Relaxed surfaces of NaCuTe (P4/nmm)

Miller indices refer to the conventional cell with roughly a = 4.4 Å, c = 7.1 Å. A slab's termination, or an adsorbate's site, needn't be the most stable one. Unless it was free, the lattice is the bulk crystal's, which may come from another functional.

A (001) slab (4 Cu, 4 Na and 4 Te atoms), relaxed in r2SCAN:
12
Lattice="4.4001 0 0 0 4.4001 0 0 0 26.5667" pbc="T T F"
Na 1.1 1.1 7.591
Te 3.3 3.3 8.172
Cu 3.3 1.1 9.77
Cu 1.1 3.3 9.77
Te 1.1 1.1 11.328
Na 3.3 3.3 12.038
Na 1.1 1.1 14.529
Te 3.3 3.3 15.239
Cu 3.3 1.1 16.797
Cu 1.1 3.3 16.797
Te 1.1 1.1 18.395
Na 3.3 3.3 18.976

A (111) slab (10 Cu, 10 Na and 10 Te atoms), relaxed in r2SCAN:
30
Lattice="6.2227 0 0 3.1114 7.7592 0 0 0 27.8004" pbc="T T F"
Te 3.111 7.14 7.505
Na 6.223 7.622 7.603
Na 6.223 2.371 8.665
Cu 4.332 5.255 8.805
Cu 8.114 5.255 8.805
Te 3.111 2.954 8.871
Te 6.223 5.959 10.343
Na 3.111 7.026 10.726
Cu 1.812 3.975 11.035
Cu 4.411 3.975 11.035
Na 3.111 1.195 11.488
Te 6.223 2.113 11.883
Te 3.111 4.929 13.172
Na 6.223 5.34 13.401
Cu 1.758 2.769 13.9
Cu 4.464 2.769 13.9
Na 6.223 0.198 14.4
Te 3.111 0.609 14.628
Te 6.223 3.425 15.918
Na 3.111 4.342 16.313
Cu 1.812 1.563 16.765
Cu 4.411 1.563 16.765
Na 6.223 6.271 17.075
Te 3.111 7.338 17.458
Te 3.111 2.583 18.93
Cu 1.891 0.283 18.995
Cu 4.332 0.283 18.995
Na 6.223 3.166 19.135
Na 3.111 5.675 20.197
Te 6.223 6.157 20.295

A (112) slab (10 Cu, 10 Na and 10 Te atoms), relaxed in r2SCAN:
30
Lattice="6.2227 0 0 0 9.4471 0 0 0 24.8985" pbc="T T F"
Na 0 0.791 7.491
Te 3.111 0.861 7.655
Te 3.111 5.239 7.698
Na 0 5.711 8.086
Cu 1.896 3.048 8.377
Cu 4.327 3.048 8.377
Na 3.111 7.743 9.557
Cu 1.82 1.087 10.056
Cu 4.402 1.087 10.056
Te 0 3.236 10.061
Te 0 8.504 10.134
Na 3.111 4.093 10.729
Na 0 5.936 12.014
Te 3.111 1.276 12.357
Cu 1.333 8.647 12.449
Cu 4.889 8.647 12.449
Te 3.111 6.571 12.541
Na 0 1.911 12.884
Na 3.111 3.754 14.17
Te 0 4.611 14.838
Cu 1.82 6.76 14.842
Cu 4.402 6.76 14.842
Te 0 8.79 14.765
Na 3.111 0.104 15.342
Cu 1.896 4.799 16.521
Cu 4.327 4.799 16.521
Na 0 2.136 16.813
Te 3.111 2.608 17.201
Te 3.111 6.985 17.243
Na 0 7.055 17.407

A (001) slab (6 Cu, 6 Na and 6 Te atoms), relaxed in r2SCAN with the first 6 atoms held:
18
Lattice="4.4001 0 0 0 4.4001 0 0 0 33.6748" pbc="T T F"
Na 1.1 1.1 14.518
Te 3.3 3.3 15.253
Cu 3.3 1.1 16.837
Cu 1.1 3.3 16.837
Te 1.1 1.1 18.422
Na 3.3 3.3 19.157
Na 1.1 1.1 7.591
Te 3.3 3.3 8.172
Cu 3.3 1.1 9.77
Cu 1.1 3.3 9.77
Te 1.1 1.1 11.328
Na 3.3 3.3 12.038
Na 1.1 1.1 21.637
Te 3.3 3.3 22.347
Cu 3.3 1.1 23.905
Cu 1.1 3.3 23.905
Te 1.1 1.1 25.503
Na 3.3 3.3 26.084
